Relaxed structures from a DFT study of these cases:
- bis(acetylacetonato)dioxomolybdenum adsorbed on bare C54-TiSi2(001)
- the reaction MoO2(acac)2 → MoO(acac)2* + O* (with further changes of bonds; MoO2(acac)2 = bis(acetylacetonato)dioxomolybdenum) on bare C54-TiSi2(001)

They can include metastable forms and reference structures, such as a clean host or a free molecule. Learned potentials proposed many of the starting structures, and made any amorphous part.

A slab (C10H14MoO6Si64Ti32), relaxed in r2SCAN+rVV10 with the first 48 atoms held:
127
Lattice="12.5473 0 0 -1.763 12.492 0 0 0 30" pbc="T T F"
Si 4.962 0.254 6
Ti 2.242 0.781 6
Si 12.07 1.307 6
Si 9.447 1.816 6
Ti 6.727 2.342 6
Si 4.008 2.869 6
Si 1.384 3.377 6
Ti 11.212 3.904 6
Si 8.493 4.43 6
Si 5.869 4.939 6
Ti 3.15 5.465 6
Si 0.43 5.992 6
Si 10.354 6.5 6
Ti 7.634 7.027 6
Si 4.915 7.553 6
Si 2.292 8.062 6
Ti -0.428 8.588 6
Si 9.4 9.115 6
Si 6.776 9.623 6
Ti 4.057 10.15 6
Si 1.338 10.676 6
Si -1.286 11.184 6
Ti 8.542 11.711 6
Si 5.822 12.238 6
Ti 0 0 8.127
Si 9.828 0.527 8.127
Si 7.204 1.035 8.127
Ti 4.485 1.562 8.127
Si 1.765 2.088 8.127
Si 11.689 2.596 8.127
Ti 8.97 3.123 8.127
Si 6.25 3.65 8.127
Si 3.627 4.158 8.127
Ti 0.907 4.684 8.127
Si 10.735 5.211 8.127
Si 8.112 5.719 8.127
Ti 5.392 6.246 8.127
Si 2.673 6.773 8.127
Si 0.049 7.281 8.127
Ti 9.877 7.808 8.127
Si 7.158 8.334 8.127
Si 4.534 8.842 8.127
Ti 1.814 9.369 8.127
Si -0.905 9.896 8.127
Si 9.019 10.404 8.127
Ti 6.299 10.93 8.127
Si 3.58 11.457 8.127
Si 0.956 11.965 8.127
Ti 3.612 7.838 10.24
Si 0.924 8.308 10.204
Ti 6.29 0.003 10.339
Si 3.587 0.475 10.28
Si 0.957 1.06 10.312
Ti 10.747 1.542 10.261
Si 8.027 2.125 10.286
Si 5.386 2.635 10.276
Ti 2.656 3.21 10.282
Si -0.044 3.635 10.319
Si 9.936 4.097 10.284
Ti 7.187 4.668 10.256
Si 4.432 5.263 10.313
Si 1.838 5.761 10.253
Ti -0.878 6.219 10.27
Si 8.971 6.694 10.251
Si 6.342 7.223 10.288
Si 10.787 8.802 10.268
Ti 8.109 9.347 10.339
Si 5.383 9.872 10.253
Si 2.743 10.396 10.338
Ti -0.023 10.923 10.284
Si 9.832 11.514 10.287
Si 7.2 11.984 10.251
Si 3.271 1.899 12.177
Si 0.284 9.34 12.243
Ti 10.171 10.083 12.313
Ti 8.49 0.824 12.355
Si -0.33 4.926 12.392
Ti 9.451 5.344 12.414
Si 3.991 6.62 12.397
Ti 1.302 7.049 12.377
Si 11.057 7.521 12.44
Si 8.562 7.771 12.371
Ti 5.909 8.535 12.379
Si 7.603 10.893 12.394
Si 5.1 10.976 12.362
Si -0.816 12.229 12.448
Si 5.872 1.48 12.499
Si 10.434 2.78 12.453
Si 7.55 3.461 12.49
Ti 4.9 3.951 12.533
Si 2.219 4.647 12.453
Si 6.716 5.887 12.456
Si 3.086 9.08 12.455
Ti 2.236 11.759 12.548
Si 11.129 0.39 12.579
Ti 0.615 2.337 12.595
O 0.428 11.72 13.46
O 5.006 0.597 13.675
O 1.791 2.757 14.237
C 2.416 4.057 14.316
Mo 2.914 0.944 14.379
C 3.889 4.068 14.682
H 4.284 5.079 14.789
H 0.565 4.869 15.1
C 1.632 4.877 15.331
H 1.984 5.914 15.338
O 1.969 11.809 15.389
H 2.451 9.196 15.524
O 1.234 0.655 15.556
C 4.458 3.148 15.562
O 3.914 2.016 15.826
H 9.592 12.261 15.896
H 6.46 2.611 16.037
H 6.195 4.37 15.954
C 1.325 10.912 16.045
C -0.859 12.084 16.179
C 5.758 3.419 16.255
H 1.782 4.457 16.331
C 2.147 9.724 16.436
C -0.021 10.983 16.4
C 10.29 12.088 16.72
H 3.062 10.059 16.927
H -0.429 10.155 16.962
H 1.605 9.039 17.085
H 10.038 11.159 17.228
H 5.587 3.414 17.334
H 11.936 0.433 17.411

A slab (C10H14MoO6Si64Ti32), relaxed in r2SCAN+rVV10 with the first 48 atoms held:
127
Lattice="12.5473 0 0 -1.763 12.492 0 0 0 30" pbc="T T F"
Si 4.962 0.254 6
Ti 2.242 0.781 6
Si 12.07 1.307 6
Si 9.447 1.816 6
Ti 6.727 2.342 6
Si 4.008 2.869 6
Si 1.384 3.377 6
Ti 11.212 3.904 6
Si 8.493 4.43 6
Si 5.869 4.939 6
Ti 3.15 5.465 6
Si 0.43 5.992 6
Si 10.354 6.5 6
Ti 7.634 7.027 6
Si 4.915 7.553 6
Si 2.292 8.062 6
Ti -0.428 8.588 6
Si 9.4 9.115 6
Si 6.776 9.623 6
Ti 4.057 10.15 6
Si 1.338 10.676 6
Si -1.286 11.184 6
Ti 8.542 11.711 6
Si 5.822 12.238 6
Ti 0 0 8.127
Si 9.828 0.527 8.127
Si 7.204 1.035 8.127
Ti 4.485 1.562 8.127
Si 1.765 2.088 8.127
Si 11.689 2.596 8.127
Ti 8.97 3.123 8.127
Si 6.25 3.65 8.127
Si 3.627 4.158 8.127
Ti 0.907 4.684 8.127
Si 10.735 5.211 8.127
Si 8.112 5.719 8.127
Ti 5.392 6.246 8.127
Si 2.673 6.773 8.127
Si 0.049 7.281 8.127
Ti 9.877 7.808 8.127
Si 7.158 8.334 8.127
Si 4.534 8.842 8.127
Ti 1.814 9.369 8.127
Si -0.905 9.896 8.127
Si 9.019 10.404 8.127
Ti 6.299 10.93 8.127
Si 3.58 11.457 8.127
Si 0.956 11.965 8.127
Si 1.827 5.734 10.226
Ti 11.652 6.234 10.232
Si 0.92 8.312 10.226
Ti 8.093 9.359 10.239
Ti 4.548 12.473 10.216
Si 3.564 0.464 10.291
Si 0.971 1.054 10.329
Si 8.078 2.07 10.256
Si 5.454 2.55 10.315
Ti 2.697 3.145 10.28
Si -0.021 3.672 10.324
Si 9.892 4.178 10.252
Ti 7.189 4.681 10.325
Si 4.484 5.2 10.278
Si 8.92 6.806 10.281
Si 6.302 7.31 10.255
Ti 3.594 7.839 10.335
Si 10.816 8.788 10.272
Si 5.333 9.932 10.279
Si 2.728 10.468 10.316
Ti -0.017 10.915 10.307
Si 9.858 11.43 10.267
Si 7.24 11.902 10.289
Ti 10.777 1.542 10.355
Si 3.351 1.906 12.315
Si 2.124 4.58 12.283
Si 0.381 9.346 12.297
Ti 8.62 0.771 12.37
Si 5.953 1.172 12.388
Si 10.276 3.074 12.365
Si 7.701 3.192 12.384
Si -0.449 5.062 12.444
Ti 9.348 5.504 12.382
Si 6.643 6.178 12.382
Si 4.107 6.363 12.389
Ti 1.417 7.031 12.376
Si 8.43 8.144 12.446
Ti 5.746 8.609 12.388
Si 2.989 9.303 12.424
Ti 10.307 10.034 12.357
Si 5.074 11.225 12.4
Ti 4.949 3.876 12.501
Si 11.221 7.404 12.458
Si 7.629 10.517 12.481
Si -0.784 12.284 12.462
Si 9.345 12.449 12.476
Ti 0.537 2.381 12.556
Ti 2.264 11.886 12.621
O 0.434 11.876 13.532
O 3.875 2.811 13.751
Mo 2.534 1.241 14.476
O 0.904 2.571 14.614
O 2.386 12.42 14.83
H 11.583 4.58 15.085
H 4.048 10.414 15.126
H 10.969 2.947 15.27
O 1.255 0.197 15.74
C 0.491 3.148 15.713
C 11.651 3.681 15.709
C 2.305 11.484 15.736
C 3.604 10.811 16.044
O 3.189 2.017 16.242
C 1.158 11.113 16.43
H 4.303 11.557 16.433
C -0.139 11.665 16.398
H 10.623 10.526 16.533
H 11.327 3.929 16.718
C 1.292 3.308 16.839
H 3.488 10.01 16.77
C 2.585 2.821 17.033
H 1.287 10.285 17.114
C -1.224 11.021 17.211
H 0.864 3.889 17.643
H 10.761 11.79 17.742
H 4.197 3.868 17.935
H -0.84 10.285 17.914
C 3.372 3.22 18.244
H 3.816 2.334 18.701
H 2.766 3.75 18.975

A slab (C10H14MoO6Si64Ti32), relaxed in r2SCAN+rVV10 with the first 48 atoms held:
127
Lattice="12.5473 0 0 -1.763 12.492 0 0 0 30" pbc="T T F"
Si 4.962 0.254 6
Ti 2.242 0.781 6
Si 12.07 1.307 6
Si 9.447 1.816 6
Ti 6.727 2.342 6
Si 4.008 2.869 6
Si 1.384 3.377 6
Ti 11.212 3.904 6
Si 8.493 4.43 6
Si 5.869 4.939 6
Ti 3.15 5.465 6
Si 0.43 5.992 6
Si 10.354 6.5 6
Ti 7.634 7.027 6
Si 4.915 7.553 6
Si 2.292 8.062 6
Ti -0.428 8.588 6
Si 9.4 9.115 6
Si 6.776 9.623 6
Ti 4.057 10.15 6
Si 1.338 10.676 6
Si -1.286 11.184 6
Ti 8.542 11.711 6
Si 5.822 12.238 6
Ti 0 0 8.127
Si 9.828 0.527 8.127
Si 7.204 1.035 8.127
Ti 4.485 1.562 8.127
Si 1.765 2.088 8.127
Si 11.689 2.596 8.127
Ti 8.97 3.123 8.127
Si 6.25 3.65 8.127
Si 3.627 4.158 8.127
Ti 0.907 4.684 8.127
Si 10.735 5.211 8.127
Si 8.112 5.719 8.127
Ti 5.392 6.246 8.127
Si 2.673 6.773 8.127
Si 0.049 7.281 8.127
Ti 9.877 7.808 8.127
Si 7.158 8.334 8.127
Si 4.534 8.842 8.127
Ti 1.814 9.369 8.127
Si -0.905 9.896 8.127
Si 9.019 10.404 8.127
Ti 6.299 10.93 8.127
Si 3.58 11.457 8.127
Si 0.956 11.965 8.127
Si 6.301 7.346 10.226
Ti 3.605 7.809 10.22
Si 10.832 8.808 10.239
Ti 8.087 9.374 10.212
Si 5.356 9.92 10.224
Si 9.887 11.387 10.23
Si 3.496 0.516 10.274
Si 0.933 0.987 10.332
Ti 10.746 1.538 10.315
Si 8.036 2.067 10.302
Si 5.496 2.661 10.251
Si -0.08 3.663 10.292
Si 9.873 4.185 10.255
Ti 7.202 4.721 10.304
Si 4.502 5.264 10.315
Si 1.839 5.697 10.294
Ti 11.651 6.251 10.252
Si 8.925 6.848 10.271
Si 0.896 8.282 10.296
Si 2.756 10.355 10.299
Ti 0.056 10.886 10.331
Si 7.225 11.918 10.279
Ti 6.23 0.053 10.373
Ti 2.675 3.092 10.437
Si 4.416 1.719 12.187
Si 6.725 6.281 12.347
Si 10.988 7.569 12.313
Si 9.566 12.453 12.333
Ti 8.693 0.738 12.379
Si 10.133 3.037 12.39
Si 2.877 4.792 12.406
Si 11.725 4.935 12.38
Ti 9.201 5.471 12.352
Si 4.22 6.795 12.446
Si 8.48 8.18 12.42
Ti 5.887 8.689 12.375
Si 0.556 9.405 12.427
Ti 10.406 10.074 12.371
Si 7.751 10.587 12.427
Si 4.903 10.973 12.379
Ti 2.242 11.638 12.402
Ti 0.255 2.303 12.454
Si 7.72 3.157 12.481
Ti 1.274 6.846 12.473
Si 3.122 9.04 12.46
Si -0.453 12.31 12.469
O 1.875 3.341 12.59
Ti 5.31 4.136 12.567
Si 6.263 0.623 13.109
O 0.187 5.496 13.609
O 0.28 2.787 14.55
Mo 1.697 4.368 14.473
H 10.611 1.209 14.903
C 4.998 4.221 15.086
O 3.166 5.736 15.121
O 2.964 3.007 15.313
H 6.055 4.159 15.325
C 4.403 5.509 15.255
H 12.111 0.422 15.356
C 4.235 3.056 15.388
H 6.279 6.544 15.463
H 4.827 7.591 15.473
C 11.42 1.217 15.647
C 12.119 2.53 15.63
H 4.415 0.95 15.673
H 5.964 1.827 15.761
C 5.242 6.633 15.785
C 4.902 1.869 15.998
O 1.045 5.103 16.247
H 10.997 1.001 16.626
C 11.981 3.401 16.7
H 5.218 6.588 16.879
C 0.091 4.616 16.951
H 4.791 1.942 17.086
H 11.295 3.073 17.469
H -0.671 6.398 17.824
C -0.279 5.432 18.152
H 0.613 5.638 18.746
H 11.522 4.94 18.772

A slab (C10H14MoO6Si64Ti32), relaxed in r2SCAN+rVV10 with the first 48 atoms held:
127
Lattice="12.5473 0 0 -1.763 12.492 0 0 0 30" pbc="T T F"
Si 4.962 0.254 6
Ti 2.242 0.781 6
Si 12.07 1.307 6
Si 9.447 1.816 6
Ti 6.727 2.342 6
Si 4.008 2.869 6
Si 1.384 3.377 6
Ti 11.212 3.904 6
Si 8.493 4.43 6
Si 5.869 4.939 6
Ti 3.15 5.465 6
Si 0.43 5.992 6
Si 10.354 6.5 6
Ti 7.634 7.027 6
Si 4.915 7.553 6
Si 2.292 8.062 6
Ti -0.428 8.588 6
Si 9.4 9.115 6
Si 6.776 9.623 6
Ti 4.057 10.15 6
Si 1.338 10.676 6
Si -1.286 11.184 6
Ti 8.542 11.711 6
Si 5.822 12.238 6
Ti 0 0 8.127
Si 9.828 0.527 8.127
Si 7.204 1.035 8.127
Ti 4.485 1.562 8.127
Si 1.765 2.088 8.127
Si 11.689 2.596 8.127
Ti 8.97 3.123 8.127
Si 6.25 3.65 8.127
Si 3.627 4.158 8.127
Ti 0.907 4.684 8.127
Si 10.735 5.211 8.127
Si 8.112 5.719 8.127
Ti 5.392 6.246 8.127
Si 2.673 6.773 8.127
Si 0.049 7.281 8.127
Ti 9.877 7.808 8.127
Si 7.158 8.334 8.127
Si 4.534 8.842 8.127
Ti 1.814 9.369 8.127
Si -0.905 9.896 8.127
Si 9.019 10.404 8.127
Ti 6.299 10.93 8.127
Si 3.58 11.457 8.127
Si 0.956 11.965 8.127
Si 0.861 1.13 10.249
Ti 2.68 3.136 10.22
Ti -0.881 6.252 10.224
Si 0.915 8.275 10.233
Si 5.296 9.768 10.229
Si 7.305 12.055 10.234
Si 3.53 0.599 10.254
Ti 10.731 1.618 10.265
Si 5.468 2.536 10.272
Si -0.066 3.719 10.267
Si 9.891 4.188 10.267
Ti 7.186 4.653 10.265
Si 4.477 5.172 10.283
Si 1.864 5.679 10.263
Si 8.916 6.803 10.271
Ti 3.614 7.779 10.337
Si 10.862 8.789 10.324
Si 2.727 10.404 10.279
Ti 0.004 10.953 10.294
Si 9.863 11.504 10.286
Si 8.025 2.069 10.352
Ti 8.091 9.433 10.413
Ti 4.522 12.442 10.382
Si 6.35 7.244 10.495
Si 6.17 10.986 12.008
Si 0.455 9.312 12.345
Ti 1.782 11.656 12.295
Si 1.149 0.073 12.397
Si 11.308 0.269 12.365
Si 5.348 1.254 12.436
Si 2.964 1.926 12.446
Ti 0.38 2.483 12.402
Si 10.257 3.014 12.382
Ti 4.928 3.796 12.412
Si 2.29 4.384 12.391
Si -0.422 5.032 12.394
Ti 9.409 5.523 12.375
Si 4.158 6.288 12.438
Ti 1.466 6.967 12.372
Si 2.932 9.264 12.42
O 8.678 9.368 12.434
Ti 10.458 10.245 12.398
Si 7.697 3.34 12.486
Si 6.706 5.662 12.53
Si 11.297 7.378 12.505
Ti 8.781 0.796 12.631
Si 8.217 7.701 12.696
Ti 5.617 8.649 12.81
Si 4.076 11.386 13.073
O 7.3 8.249 13.992
Mo 7.54 10.319 13.996
O 8.993 0.036 14.495
O 9.78 10.285 14.453
O 5.619 9.928 14.558
C 4.676 10.965 14.879
H -0.255 11.15 14.934
H -0.363 9.413 15.162
H 3.163 9.431 15.166
C 8.068 0.37 15.432
H 8.643 2.42 15.599
C -0.674 10.374 15.585
C 10.385 10.456 15.589
C 5.183 12.152 15.63
C 3.557 10.309 15.682
H 2.739 11.013 15.85
O 7.496 10.323 16.071
C 8.461 1.557 16.248
H 6.29 0.011 16.419
H 3.958 9.991 16.649
H -0.263 10.479 16.586
H 9.399 1.353 16.774
C 9.727 10.668 16.792
H 7.691 1.818 16.972
C 8.346 10.567 16.981
H 10.341 10.824 17.667
H 6.961 11.444 18.322
C 7.762 10.702 18.355
H 7.304 9.753 18.644
H 8.504 10.986 19.098

A slab (C10H14MoO6Si64Ti32), relaxed in r2SCAN+rVV10 with the first 48 atoms held:
127
Lattice="12.5473 0 0 -1.763 12.492 0 0 0 30" pbc="T T F"
Si 4.962 0.254 6
Ti 2.242 0.781 6
Si 12.07 1.307 6
Si 9.447 1.816 6
Ti 6.727 2.342 6
Si 4.008 2.869 6
Si 1.384 3.377 6
Ti 11.212 3.904 6
Si 8.493 4.43 6
Si 5.869 4.939 6
Ti 3.15 5.465 6
Si 0.43 5.992 6
Si 10.354 6.5 6
Ti 7.634 7.027 6
Si 4.915 7.553 6
Si 2.292 8.062 6
Ti -0.428 8.588 6
Si 9.4 9.115 6
Si 6.776 9.623 6
Ti 4.057 10.15 6
Si 1.338 10.676 6
Si -1.286 11.184 6
Ti 8.542 11.711 6
Si 5.822 12.238 6
Ti 0 0 8.127
Si 9.828 0.527 8.127
Si 7.204 1.035 8.127
Ti 4.485 1.562 8.127
Si 1.765 2.088 8.127
Si 11.689 2.596 8.127
Ti 8.97 3.123 8.127
Si 6.25 3.65 8.127
Si 3.627 4.158 8.127
Ti 0.907 4.684 8.127
Si 10.735 5.211 8.127
Si 8.112 5.719 8.127
Ti 5.392 6.246 8.127
Si 2.673 6.773 8.127
Si 0.049 7.281 8.127
Ti 9.877 7.808 8.127
Si 7.158 8.334 8.127
Si 4.534 8.842 8.127
Ti 1.814 9.369 8.127
Si -0.905 9.896 8.127
Si 9.019 10.404 8.127
Ti 6.299 10.93 8.127
Si 3.58 11.457 8.127
Si 0.956 11.965 8.127
Si 3.569 0.488 10.242
Ti 3.592 7.826 10.222
Si 10.801 8.87 10.238
Ti 0.044 10.894 10.224
Ti 6.277 0.007 10.31
Ti 10.761 1.555 10.324
Si 8.039 2.091 10.251
Si 5.406 2.59 10.282
Si 0.019 3.631 10.283
Si 9.895 4.149 10.253
Ti 7.17 4.7 10.324
Si 4.415 5.276 10.321
Si 1.814 5.753 10.296
Ti 11.635 6.261 10.267
Si 8.924 6.794 10.252
Si 6.31 7.298 10.264
Si 0.871 8.33 10.31
Ti 8.082 9.372 10.31
Si 5.358 9.895 10.259
Si 2.763 10.361 10.274
Si 9.86 11.46 10.274
Si 7.241 11.965 10.252
Si 0.96 0.983 10.37
Ti 2.698 3.123 10.397
Si -0.368 4.863 12.315
Ti 9.409 5.469 12.339
Si 11.128 7.686 12.302
Si 11.41 0.165 12.398
Ti 8.553 0.792 12.366
Si 5.705 1.4 12.424
Si 10.291 3.031 12.382
Si 7.7 3.229 12.362
Si 6.581 6.135 12.389
Si 3.954 6.707 12.446
Si 8.57 7.927 12.398
Ti 5.864 8.622 12.395
Si 3.094 9.044 12.42
Si 0.5 9.651 12.425
Ti 10.3 10.134 12.4
Si 7.608 10.817 12.376
Si 5.053 11.107 12.371
Ti 2.304 11.655 12.373
Si 3.119 1.534 12.493
Ti 0.609 2.414 12.533
Ti 4.924 3.921 12.453
Ti 1.3 7.011 12.54
Si -0.32 11.982 12.463
Si 2.301 4.607 12.58
O 2.108 1.916 13.819
O 3.6 4.076 13.795
Mo 1.992 3.619 14.88
H 10.374 5.583 15.09
C 0.966 6.882 15.058
H 0.659 7.922 15.113
O 0.174 4.649 15.193
C -0.055 5.895 15.171
H 10.849 7.311 15.192
C 11.087 6.298 15.511
C 2.236 6.567 15.615
H 2.861 8.631 15.671
H 4.17 7.429 15.827
H 11.861 0.14 15.924
H 5.431 0.821 15.88
O 3.532 2.64 15.897
O 2.616 5.382 15.858
O 0.744 2.403 16.008
C 3.139 7.665 16.089
C 3.488 1.475 16.412
C 1.028 1.245 16.474
C 2.319 0.743 16.646
H 10.982 6.24 16.601
C 12.386 0.416 16.846
C 4.823 0.905 16.785
H 0.658 12.245 17.067
H 3.076 7.71 17.181
H 2.979 12.422 17.262
H 11.692 1.012 17.44
H -1.652 12.003 17.384
H 5.341 1.597 17.451

A slab (C10H14MoO6Si64Ti32), relaxed in r2SCAN+rVV10 with the first 48 atoms held:
127
Lattice="12.5473 0 0 -1.763 12.492 0 0 0 30" pbc="T T F"
Si 4.962 0.254 6
Ti 2.242 0.781 6
Si 12.07 1.307 6
Si 9.447 1.816 6
Ti 6.727 2.342 6
Si 4.008 2.869 6
Si 1.384 3.377 6
Ti 11.212 3.904 6
Si 8.493 4.43 6
Si 5.869 4.939 6
Ti 3.15 5.465 6
Si 0.43 5.992 6
Si 10.354 6.5 6
Ti 7.634 7.027 6
Si 4.915 7.553 6
Si 2.292 8.062 6
Ti -0.428 8.588 6
Si 9.4 9.115 6
Si 6.776 9.623 6
Ti 4.057 10.15 6
Si 1.338 10.676 6
Si -1.286 11.184 6
Ti 8.542 11.711 6
Si 5.822 12.238 6
Ti 0 0 8.127
Si 9.828 0.527 8.127
Si 7.204 1.035 8.127
Ti 4.485 1.562 8.127
Si 1.765 2.088 8.127
Si 11.689 2.596 8.127
Ti 8.97 3.123 8.127
Si 6.25 3.65 8.127
Si 3.627 4.158 8.127
Ti 0.907 4.684 8.127
Si 10.735 5.211 8.127
Si 8.112 5.719 8.127
Ti 5.392 6.246 8.127
Si 2.673 6.773 8.127
Si 0.049 7.281 8.127
Ti 9.877 7.808 8.127
Si 7.158 8.334 8.127
Si 4.534 8.842 8.127
Ti 1.814 9.369 8.127
Si -0.905 9.896 8.127
Si 9.019 10.404 8.127
Ti 6.299 10.93 8.127
Si 3.58 11.457 8.127
Si 0.956 11.965 8.127
Si 8.109 1.926 10.164
Si 5.332 2.633 10.238
Ti 2.712 3.109 10.205
Si 4.494 5.211 10.244
Si 10.793 8.876 10.226
Ti 8.098 9.351 10.224
Si 5.369 9.891 10.248
Si 3.549 0.579 10.331
Si 0.916 1.084 10.268
Si -0.029 3.594 10.275
Si 9.924 4.222 10.323
Si 1.862 5.67 10.31
Ti -0.881 6.273 10.281
Si 8.961 6.781 10.326
Si 6.362 7.236 10.26
Ti 3.613 7.8 10.292
Si 0.911 8.319 10.278
Si 2.74 10.419 10.277
Ti 0.038 10.942 10.298
Si 9.877 11.471 10.264
Si 7.261 11.864 10.259
Ti 10.705 1.592 10.382
Ti 7.233 4.642 10.382
Ti 4.514 12.486 10.366
Si 6.894 2.514 12.177
Si 9.327 2.964 12.285
Si -0.199 4.961 12.31
Si 4.102 6.366 12.347
Si 11.259 7.78 12.273
Si -0.449 12.442 12.346
Si 11.321 0.123 12.363
Ti 8.559 0.578 12.355
Si 3.098 1.883 12.444
Ti 4.87 3.916 12.375
Si 2.29 4.247 12.391
Si 6.649 6.11 12.396
Si 8.499 8.164 12.429
Ti 5.803 8.532 12.36
Si 3.091 9.229 12.388
Si 0.561 9.485 12.404
Ti 10.416 10.192 12.378
Si 5.118 10.976 12.404
Ti 2.159 11.694 12.411
Ti 0.453 2.459 12.541
Ti 1.382 6.975 12.489
Si 7.697 10.505 12.47
Ti 9.664 5.725 12.653
Si 5.979 0.537 13.125
O 9.659 3.944 13.583
O 0.315 5.919 13.738
Mo 11.477 4.487 14.507
O 0.021 2.65 14.596
O 10.226 6.096 14.774
H 1.159 0.125 15.065
H 9.322 8.677 15.183
H 2.208 1.508 15.328
H 8.21 7.412 15.643
C 1.323 0.996 15.713
C 0.148 1.905 15.669
C 10.259 6.873 15.817
C 9.162 7.873 15.913
O 10.308 3.632 16.018
O 0.084 4.983 16.131
H 1.503 0.641 16.726
C 11.781 1.908 16.712
C 10.622 2.69 16.811
C 11.248 6.819 16.799
C -0.204 5.946 16.918
H 9.1 8.309 16.908
H 11.965 1.2 17.508
H 8.692 2.118 17.48
H 11.145 7.548 17.59
H 1.716 6.442 17.673
C 9.642 2.437 17.917
C 0.748 6.118 18.064
H 9.448 3.371 18.447
H 9.987 1.678 18.615
H 0.909 5.155 18.551
H 0.399 6.847 18.792

A slab (C10H14MoO6Si64Ti32), relaxed in r2SCAN+rVV10 with the first 48 atoms held:
127
Lattice="12.5473 0 0 -1.763 12.492 0 0 0 30" pbc="T T F"
Si 4.962 0.254 6
Ti 2.242 0.781 6
Si 12.07 1.307 6
Si 9.447 1.816 6
Ti 6.727 2.342 6
Si 4.008 2.869 6
Si 1.384 3.377 6
Ti 11.212 3.904 6
Si 8.493 4.43 6
Si 5.869 4.939 6
Ti 3.15 5.465 6
Si 0.43 5.992 6
Si 10.354 6.5 6
Ti 7.634 7.027 6
Si 4.915 7.553 6
Si 2.292 8.062 6
Ti -0.428 8.588 6
Si 9.4 9.115 6
Si 6.776 9.623 6
Ti 4.057 10.15 6
Si 1.338 10.676 6
Si -1.286 11.184 6
Ti 8.542 11.711 6
Si 5.822 12.238 6
Ti 0 0 8.127
Si 9.828 0.527 8.127
Si 7.204 1.035 8.127
Ti 4.485 1.562 8.127
Si 1.765 2.088 8.127
Si 11.689 2.596 8.127
Ti 8.97 3.123 8.127
Si 6.25 3.65 8.127
Si 3.627 4.158 8.127
Ti 0.907 4.684 8.127
Si 10.735 5.211 8.127
Si 8.112 5.719 8.127
Ti 5.392 6.246 8.127
Si 2.673 6.773 8.127
Si 0.049 7.281 8.127
Ti 9.877 7.808 8.127
Si 7.158 8.334 8.127
Si 4.534 8.842 8.127
Ti 1.814 9.369 8.127
Si -0.905 9.896 8.127
Si 9.019 10.404 8.127
Ti 6.299 10.93 8.127
Si 3.58 11.457 8.127
Si 0.956 11.965 8.127
Si 3.586 0.47 10.245
Si 8.077 2.048 10.249
Si 10.797 8.855 10.233
Ti 8.071 9.384 10.245
Si 9.886 11.426 10.244
Ti 4.534 12.474 10.249
Si 0.941 1.047 10.334
Ti 10.771 1.569 10.341
Si 5.439 2.517 10.273
Ti 2.755 3.098 10.311
Si 9.889 4.168 10.254
Ti 7.161 4.701 10.348
Si 4.459 5.256 10.296
Si 1.798 5.724 10.292
Ti 11.63 6.26 10.287
Si 8.907 6.85 10.268
Si 6.286 7.358 10.262
Ti 3.594 7.806 10.26
Si 0.868 8.338 10.278
Si 5.33 9.926 10.277
Si 2.761 10.365 10.29
Ti 0.025 10.925 10.294
Si 7.253 11.92 10.274
Si 0.049 3.663 10.37
Si 11.299 0.042 12.336
Si 3.395 1.646 12.318
Ti 5.128 3.906 12.321
Ti 9.21 5.465 12.32
Si 10.894 7.619 12.293
Ti 8.63 0.737 12.367
Si 10.116 3.017 12.404
Si 7.671 3.117 12.4
Si 2.615 4.597 12.399
Si 11.799 4.869 12.433
Si 6.562 6.249 12.403
Ti 1.221 6.96 12.433
Ti 5.722 8.677 12.427
Si 3.009 9.002 12.437
Si 0.515 9.531 12.405
Ti 10.369 10.124 12.391
Si 7.628 10.593 12.448
Ti 2.298 11.647 12.415
Si -0.434 12.295 12.426
Si 5.937 1.191 12.498
Si 4.029 6.611 12.53
Si 8.388 8.147 12.467
Si 5.019 11.329 12.454
Ti 0.527 2.408 12.602
O 0.15 5.701 13.597
O 1.913 3.71 13.665
O 0.154 2.216 14.678
Mo 0.556 4.232 15.009
H -1.689 12.104 14.95
H 8.515 4.426 15.202
C 11.838 1.547 15.417
O 11.211 4.41 15.617
O 1.548 5.821 15.644
H 3.583 7.513 15.708
C 12.232 0.172 15.809
C 10.631 2.118 15.816
C 10.32 3.477 15.811
C 8.946 3.971 16.106
H 9.881 1.446 16.216
H 9.641 12.12 16.261
H 8.279 3.167 16.414
H 0.506 0.239 16.531
O 1.366 3.322 16.609
C 2.402 6.002 16.615
C 3.02 7.358 16.636
H 2.24 8.124 16.654
H 8.979 4.751 16.87
C 2.201 3.722 17.504
C 2.731 5.015 17.531
H 3.683 7.491 17.489
H 2.998 1.812 18.009
H 3.455 5.255 18.297
C 2.588 2.69 18.515
H 1.703 2.359 19.065
H 3.323 3.07 19.222
